Relaxed surfaces of KCa2Ta3O10 (P21/m)

Miller indices refer to the conventional cell with roughly a = 7.7 Å, b = 7.7 Å, c = 14.9 Å, beta = 97.5°. A slab's termination, or an adsorbate's site, needn't be the most stable one. Unless it was free, the lattice is the bulk crystal's, which may come from another functional.

A (001) slab (8 Ca, 4 K, 40 O and 12 Ta atoms), relaxed in r2SCAN:
64
Lattice="7.6944 0 0 0 7.7177 0 0 0 31.5198" pbc="T T F"
K 5.771 2.032 8.932
K 1.924 5.799 9.146
O 4.049 0.1 9.727
O 7.492 0.1 9.727
O 0.2 3.652 9.732
O 3.647 3.652 9.732
Ta 0.026 3.781 11.487
Ta 3.821 3.781 11.487
Ta 3.882 7.688 11.48
Ta 7.66 7.688 11.48
O 1.924 0.07 11.68
O 5.771 3.797 11.665
O 0.141 5.731 11.711
O 3.706 5.731 11.711
O 3.924 1.868 12.129
O 7.618 1.868 12.129
O 5.771 7.598 12.135
O 1.924 3.694 12.161
Ca 1.924 5.713 13.441
Ca 1.924 1.673 13.502
Ca 5.771 2.106 13.603
Ca 5.771 5.821 13.634
O 4.188 4.074 13.86
O 7.354 4.074 13.86
O 0.338 7.386 13.878
O 3.509 7.386 13.878
O 5.771 0.341 15.291
O 0.457 1.931 15.453
O 3.39 1.931 15.453
O 1.924 4.392 15.497
Ta 0 0 15.76
Ta 3.847 0 15.76
Ta 0 3.859 15.76
Ta 3.847 3.859 15.76
O 5.771 3.326 16.022
O 4.304 5.787 16.066
O 7.237 5.787 16.066
O 1.924 7.376 16.229
O 4.186 0.332 17.642
O 7.356 0.332 17.642
O 0.341 3.643 17.659
O 3.507 3.643 17.659
Ca 1.924 1.897 17.886
Ca 1.924 5.612 17.916
Ca 5.771 6.044 18.018
Ca 5.771 2.005 18.079
O 1.924 0.12 19.385
O 5.771 4.023 19.359
O 0.076 5.849 19.391
O 3.771 5.849 19.391
O 3.988 1.986 19.808
O 7.554 1.986 19.808
O 5.771 7.648 19.839
O 1.924 3.921 19.854
Ta 0.034 0.029 20.04
Ta 3.813 0.029 20.04
Ta 3.873 3.937 20.033
Ta 7.668 3.937 20.033
O 4.047 4.066 21.788
O 7.494 4.066 21.788
O 0.202 7.617 21.793
O 3.645 7.617 21.793
K 5.771 1.918 22.374
K 1.924 5.686 22.588

A (120) slab (24 Ca, 12 K, 120 O and 36 Ta atoms), relaxed in r2SCAN with the first 68 atoms held:
192
Lattice="15.1045 0 0 1.8758 17.1446 0 0 0 25.7024" pbc="T T F"
Ca 13.638 4.362 11.046
Ca 3.803 12.593 11.218
Ca 2.989 3.952 11.252
O 5.715 16.674 11.263
O 10.072 7.288 11.389
O 4.777 8.148 11.356
O 15.143 15.719 11.388
O 0.505 0.165 11.524
K 8.597 12.044 11.494
O 0.775 3.009 11.726
O 11.588 3.022 11.719
Ta 11.82 7.312 11.674
O 12.882 11.636 11.698
Ta 12.758 15.919 11.744
O 2.775 6.214 11.857
O 11.01 16.134 11.933
Ta 0.938 6.846 11.952
O 14.205 7.477 12.046
O 7.846 14.702 11.971
Ta 1.876 15.418 11.952
O 4.098 2.055 12.205
Ta 5.16 6.38 12.229
O 5.392 10.669 12.184
O 16.205 10.683 12.177
Ta 6.098 14.917 12.16
K 8.383 1.648 12.41
O 16.475 13.526 12.379
O 12.203 5.543 12.547
O 6.908 6.403 12.514
O 3.713 15.117 12.515
O 13.141 14.162 12.64
Ca 13.177 1.099 12.685
Ca 13.991 9.739 12.651
Ca 3.343 9.329 12.857
Ca 2.432 0.397 13.038
O 4.667 4.638 13.007
O 5.605 13.253 13.092
O 15.537 5.373 13.214
K 8.408 8.584 13.231
O 10.528 12.798 13.2
O 9.591 4.28 13.308
O 13.66 3.326 13.383
Ta 11.331 3.957 13.418
O 3.32 11.822 13.421
Ta 12.269 12.517 13.393
O 13.448 16.726 13.447
O 1.449 7.973 13.538
O 11.938 8.092 13.478
Ta 0.469 3.423 13.671
Ta 1.407 11.995 13.671
O 16.469 16.017 13.803
Ta 4.711 2.889 13.924
O 4.471 7.264 13.894
Ta 5.649 11.474 13.948
O 14.598 12.168 13.92
O 5.98 15.899 13.863
O 6.452 2.566 14.034
O 2.382 3.52 13.958
O 0.505 1.473 14.128
O 7.39 11.192 14.141
K 9.51 15.407 14.11
O 12.314 10.738 14.249
O 11.376 2.208 14.334
Ca 13.61 6.448 14.304
Ca 14.576 14.661 14.484
Ca 2.865 5.747 14.656
O 4.777 9.828 14.701
Ca 3.927 14.251 14.69
O 12.044 14.331 7.107
O 4.733 4.142 7.301
O 11.058 6.295 7.417
O 2.762 12.822 7.568
O 14.149 5.603 7.74
O 5.34 14.56 7.778
Ca 3.572 10.647 7.968
Ca 3.145 2.651 8.094
O 1.36 6.917 8.073
O 15.124 14.53 8.05
K 7.743 1.784 8.221
Ca 14.661 8.478 8.287
O 12.665 9.485 8.3
O 11.688 1.094 8.409
Ta 12.345 5.551 8.362
O 1.502 9.84 8.352
Ta 13.214 14.037 8.361
O 4.224 0.619 8.684
O 0.572 3.229 8.707
Ta 0.87 5.228 8.663
Ta 1.633 13.641 8.681
O 0.429 0.279 8.827
O 7.291 4.309 8.762
O 4.732 8.915 8.767
Ta 5.527 4.502 8.903
K 9.584 8.683 8.908
Ta 6.109 13.338 8.88
O 13.253 12.315 9.036
O 7.877 13.471 9.011
O 11.989 3.877 9.118
O 2.681 4.818 9.055
O 5.369 11.563 9.208
Ca 4.417 16.224 9.165
Ca 15.105 16.942 9.279
Ca 3.321 7.234 9.495
O 10.645 11.001 9.709
O 4.85 3.029 9.837
Ta 12.376 10.559 9.771
O 16.225 12.284 9.795
Ta 11.272 2.132 9.87
O 9.499 2.387 9.875
O 12.836 15.01 9.917
Ta 0.527 1.7 10.046
O 12.551 6.47 9.98
O 2.527 14.685 9.96
K 9.387 15.426 9.95
O 2.457 1.792 10.113
O 14.545 10.048 10.175
Ta 1.322 10.152 10.194
O 5.072 5.821 10.258
O 7.243 9.468 10.27
Ta 5.484 9.7 10.338
O 13.715 1.892 10.385
O 15.453 5.646 10.403
O 3.244 10.552 10.435
O 6.451 0.747 10.525
Ta 4.692 1.102 10.454
O 5.384 14.098 10.461
O 1.55 8.288 10.705
K 8.777 5.017 10.829
O 11.428 0.44 10.953
O 12.202 9.077 11.036
Ca 14.506 13.01 11.199
O 3.866 1.315 14.71
O 9.102 0.582 14.937
K 7.659 5.295 14.865
O 14.214 8.548 14.969
O 1.428 10.503 14.981
O 11.994 4.776 15.112
Ta 10.87 0.517 15.189
O 12.597 13.215 15.229
O 1.796 13.377 15.166
Ta 11.963 9.14 15.282
O 3.749 16.586 15.273
Ta 1.026 8.668 15.404
Ta 0.057 0.003 15.545
O 13.192 0.265 15.456
O 6.751 7.801 15.646
O 10.197 9.237 15.59
O 5.092 12.357 15.709
O 4.447 3.722 15.797
O 15.01 3.974 15.763
O 2.846 8.328 15.791
Ta 4.994 8.258 15.818
K 9.244 11.79 15.794
Ta 6.161 16.756 15.789
O 0.921 6.51 15.852
O 7.933 16.776 15.852
O 12.777 15.835 16.175
Ca 2.337 2.017 16.319
Ca 12.994 2.635 16.26
O 12.273 7.235 16.391
O 10.115 14.164 16.434
K 7.353 1.639 16.558
O 4.415 6.381 16.621
O 5.743 14.945 16.557
Ta 11.373 5.552 16.716
Ta 11.878 14.19 16.672
O 0.174 1.372 16.804
O 9.583 5.712 16.835
O 11.306 1.184 16.913
O 12.715 9.868 16.882
Ca 13.942 11.783 16.851
O 14.76 14.1 16.859
O 16.743 15.714 16.924
Ta 0.603 5.16 17.041
Ta 1.5 13.681 16.996
O 3.742 0.645 17.219
O 15.813 9.062 17.242
Ca 2.791 10.224 17.261
Ta 5.224 13.34 17.327
Ta 4.258 4.717 17.366
K 8.499 8.106 17.384
O 4.81 9.215 17.382
Ca 14.558 16.466 17.436
O 2.297 4.416 17.642
O 16.22 11.976 17.614
Ca 13.889 8.152 17.73
O 3.363 13.539 17.744
O 12.125 4.314 17.791
O 12.394 13.102 18.027
O 14.604 5.957 18.202
O 5.491 4.325 18.541
O 6.302 12.645 18.519

A (100) slab (16 Ca, 8 K, 80 O and 24 Ta atoms), relaxed in r2SCAN with the first 60 atoms held:
128
Lattice="7.6944 0 0 0 15.1045 0 0 0 30.966" pbc="T T F"
O 5.771 11 12.081
Ta 0.039 10.882 12.194
Ta 3.808 10.882 12.194
O 1.924 11.572 12.15
O 4.215 13.267 12.175
O 7.326 13.267 12.175
O 0.304 9.134 12.301
O 3.543 9.134 12.301
K 5.771 7.47 12.632
Ca 1.924 2.432 13.063
O 3.899 3.839 13.084
O 7.642 3.839 13.084
O 0.467 0.505 13.535
O 3.38 0.505 13.535
Ca 5.771 2.405 13.466
Ca 1.924 13.177 13.848
Ca 5.771 13.053 13.924
O 3.895 11.376 14.1
O 7.647 11.376 14.1
K 1.924 8.383 14.462
O 0.06 6.452 14.554
O 3.787 6.452 14.554
O 1.924 4.098 14.919
Ta 0.014 4.711 14.892
Ta 3.834 4.711 14.892
O 5.771 0.163 14.98
O 5.771 4.454 14.965
O 4.148 2.382 15.441
O 7.394 2.382 15.441
Ta 0 0.469 15.483
Ta 3.847 0.469 15.483
O 0.301 13.66 15.526
O 3.546 13.66 15.526
O 1.924 0.775 15.986
O 1.924 11.588 16.001
O 5.771 11.944 16.048
Ta 3.861 11.331 16.074
Ta 7.681 11.331 16.074
O 3.907 9.591 16.412
O 7.634 9.591 16.412
K 5.771 7.659 16.504
O 0.048 4.667 16.866
O 3.8 4.667 16.866
Ca 1.924 2.989 17.042
Ca 5.771 2.865 17.118
O 4.314 0.432 17.431
O 7.228 0.432 17.431
Ca 1.924 13.638 17.5
O 0.052 12.203 17.882
O 3.795 12.203 17.882
Ca 5.771 13.61 17.903
K 1.924 8.572 18.334
O 4.151 6.908 18.665
O 7.39 6.908 18.665
O 0.368 2.775 18.791
O 3.479 2.775 18.791
O 5.771 4.471 18.816
Ta 3.886 5.16 18.772
Ta 7.655 5.16 18.772
O 1.924 5.042 18.885
O 3.816 12.982 7.182
O 3.882 9.699 7.365
O 5.248 0.81 7.617
O 2.342 0.625 7.918
Ta 3.876 14.787 7.911
Ta 3.83 11.261 8.13
O 1.716 11.434 8.112
O 5.903 11.486 8.211
Ta 7.649 10.72 8.44
O 7.593 8.964 8.468
K 5.933 6.706 8.846
O 3.945 3.645 9.241
O 7.627 3.674 9.226
Ca 5.818 2.289 9.254
Ca 1.931 2.417 9.307
O 4.044 14.339 9.745
O 7.518 14.379 9.838
O 3.767 11.288 10.084
Ca 1.766 12.937 10.111
O 0.041 11.277 10.222
Ca 5.823 12.861 10.411
K 1.902 7.449 10.838
O 4.202 6.021 10.869
O 7.378 6.002 10.932
Ta 7.65 4.228 11.048
Ta 3.926 4.252 11.029
O 3.411 1.793 11.093
O 0.43 1.858 11.114
O 5.779 3.527 11.24
O 1.942 4.161 11.165
Ta 0.004 0.046 11.545
O 1.939 14.587 11.545
Ta 3.816 0.05 11.706
O 5.751 0.48 11.821
O 1.904 0.457 19.145
Ta 7.663 0.887 19.26
Ta 3.851 0.892 19.421
O 5.787 1.456 19.421
O 1.932 12.516 19.726
O 5.789 11.881 19.801
Ta 0.079 11.79 19.937
Ta 3.803 11.814 19.918
O 4.277 14.184 19.852
O 7.258 14.249 19.873
O 3.531 10.041 20.034
K 5.749 8.593 20.128
O 0.354 10.021 20.097
Ca 1.976 3.182 20.555
O 3.888 4.766 20.744
Ca 5.613 3.105 20.855
O 7.615 4.755 20.882
O 3.671 1.663 21.128
O 0.197 1.703 21.221
O 0.098 12.397 21.725
O 3.78 12.368 21.74
Ca 5.778 13.625 21.659
Ca 1.971 13.753 21.712
K 2.086 9.336 22.12
Ta 3.802 5.323 22.526
O 3.746 7.078 22.498
O 2.056 4.556 22.755
Ta 7.677 4.781 22.836
O 5.563 4.609 22.854
O 6.19 0.312 23.048
Ta 0.028 1.255 23.055
O 1.401 0.128 23.349
O 0.035 6.343 23.601
O 7.663 3.06 23.784

A (210) slab (24 Ca, 12 K, 120 O and 36 Ta atoms), relaxed in r2SCAN with the first 68 atoms held:
192
Lattice="15.1045 0 0 0.9379 17.1901 0 0 0 25.7947" pbc="T T F"
O 9.591 2.174 11.209
Ca 3.343 12.832 11.247
O 7.39 15.093 11.157
O 10.072 10.318 11.298
Ca 2.865 4.157 11.407
O 15.532 8.448 11.421
Ta 11.331 1.982 11.491
O 5.042 8.389 11.54
Ta 11.82 10.508 11.511
O 12.314 14.794 11.516
O 12.203 6.267 11.603
O 14.205 10.864 11.71
O 5.036 16.923 11.661
O 13.66 1.457 11.841
O 0.432 5.601 11.776
Ta 0.469 1.707 12.013
K 7.659 3.884 11.957
K 8.572 8.144 12.033
Ta 0.938 10.302 12.013
K 8.408 12.46 11.994
K 9.321 16.72 12.07
O 2.382 1.957 12.185
O 2.775 9.74 12.317
O 1.443 15.003 12.25
O 11.944 3.68 12.365
O 4.777 14.337 12.423
Ta 4.711 1.432 12.536
O 4.667 5.81 12.511
Ta 5.16 10.096 12.515
O 11.938 12.215 12.487
O 1.449 12.156 12.606
Ca 14.115 16.447 12.62
O 6.908 10.286 12.729
O 6.452 1.239 12.818
Ca 13.638 7.772 12.779
O 9.591 5.511 12.87
O 14.205 13.649 13.096
Ta 11.331 5.402 13.193
Ca 2.989 7.568 13.19
O 11.376 1.133 13.273
O 4.454 3.198 13.334
O 15.267 3.205 13.321
O 12.203 9.618 13.271
O 4.471 11.802 13.316
Ta 11.82 14.022 13.261
O 10.072 14.307 13.283
Ca 3.37 16.097 13.322
O 0.505 0.421 13.549
O 2.382 4.863 13.632
Ta 0.469 5.151 13.728
Ta 0.938 13.746 13.728
O 13.66 5.439 13.824
O 15.537 9.881 13.907
O 0.775 7.097 14.135
O 11.588 7.104 14.121
Ca 13.61 11.395 14.133
O 12.51 15.69 14.14
O 3.839 0.684 14.184
O 4.667 9.169 14.183
O 6.908 13.185 14.172
Ta 5.16 13.47 14.195
Ca 13.053 2.734 14.266
Ta 4.711 4.9 14.263
O 2.775 13.843 14.359
O 6.452 4.791 14.586
O 9.591 9.063 14.638
O 9.134 0.016 14.727
Ca 2.405 2.53 14.676
O 11.403 12.043 7.025
O 11.038 3.108 7.097
O 4.803 2.196 7.824
O 14.125 3.526 7.806
O 2.563 12.695 7.777
O 14.582 11.558 7.859
O 1.061 1.669 8.049
O 4.99 10.698 8.009
Ta 12.739 12.265 8.145
Ta 12.272 3.75 8.194
Ca 3.721 14.719 8.174
O 13.161 16.801 8.174
O 12.402 8.382 8.27
Ca 14.295 0.327 8.408
O 1.683 15.816 8.427
K 9.374 1.375 8.467
Ca 3.254 5.773 8.46
K 9.762 9.954 8.544
Ta 0.853 3.387 8.73
O 1.01 5.394 8.729
Ta 1.151 12.121 8.709
O 11.816 5.461 8.788
O 12.901 13.965 8.835
O 1.432 8.192 8.929
K 8.668 14.288 8.902
O 4.709 7.374 9.046
O 2.699 3.476 9.135
K 8.825 5.414 9.052
O 5.284 16.145 9.1
Ca 3.145 0.997 9.209
Ta 5.519 3.097 9.21
O 7.325 3.117 9.156
Ca 14.243 9.198 9.241
O 7.66 11.593 9.231
O 10.652 15.873 9.193
Ta 5.846 11.68 9.251
Ca 3.564 9.232 9.507
O 5.336 13.497 9.478
Ta 12.418 15.887 9.587
O 4.908 4.848 9.72
Ta 11.908 7.29 9.671
O 10.123 7.547 9.743
O 12.326 11.357 9.708
O 12.148 2.818 9.802
O 14.091 6.825 9.806
O 0.841 13.46 9.898
O 1.65 10.822 9.966
Ta 0.876 6.871 10.135
O 3.263 14.838 10.33
Ta 1.451 15.575 10.302
O 14.637 15.759 10.328
O 0.287 3.095 10.477
O 0.867 0.245 10.652
O 4.777 2.141 10.658
O 2.739 6.44 10.673
O 7.02 6.4 10.72
Ta 5.25 6.631 10.734
O 4.823 11.001 10.723
O 11.483 0.219 10.755
O 12.555 8.836 10.817
Ta 5.597 15.3 10.8
Ca 13.608 4.621 11.044
Ca 13.867 13.191 11.015
Ca 2.803 10.678 14.647
O 5.108 15.283 14.824
O 15.452 15.308 14.822
O 11.447 4.429 14.9
Ta 10.898 0.151 15.007
O 4.157 6.602 15.004
Ta 11.337 8.86 15.003
O 12.289 13.19 15.026
O 13.33 0.726 15.121
O 13.657 8.534 15.204
O 15.511 12.421 15.215
O 2.422 8.52 15.446
K 7.652 10.652 15.468
K 8.412 15.021 15.534
Ta 15.998 17.048 15.517
K 7.306 1.965 15.614
Ta 0.481 8.524 15.563
O 2.744 16.579 15.603
K 8.245 6.503 15.716
O 0.398 4.624 15.797
O 3.775 4.12 15.976
O 11.935 10.626 15.97
O 0.664 1.866 16.066
O 11.158 1.969 16.141
Ta 4.689 8.231 16.114
O 4.674 12.85 16.072
Ta 5.074 16.798 16.1
Ca 12.951 6.329 16.153
O 9.504 12.581 16.181
O 6.462 8.212 16.274
O 6.827 17.059 16.313
Ta 11.256 12.42 16.441
Ta 10.686 3.801 16.516
O 8.93 4.091 16.559
Ca 2.349 6.279 16.618
Ca 13.55 14.774 16.602
O 11.588 8.089 16.71
O 4.28 10.106 16.666
O 15.598 10.102 16.654
O 12.267 16.597 16.692
O 3.5 1.455 16.807
Ca 2.722 14.65 16.788
O 15.295 7.247 16.908
Ta 0.363 3.302 17.145
Ta 15.587 12.127 17.157
O 15.417 16.748 17.244
Ca 13.343 9.558 17.432
O 15.567 13.947 17.398
Ca 12.756 0.924 17.501
O 3.972 7.337 17.547
Ta 4.241 11.734 17.543
O 4.506 15.754 17.483
Ta 3.714 3.101 17.592
O 11.681 4.898 17.562
O 11.849 13.551 17.701
O 2.367 12.101 17.81
O 13.864 2.947 17.855
O 13.986 11.67 17.907
O 1.915 3.664 18.23
O 5.13 3.227 18.584
O 5.317 11.851 18.904
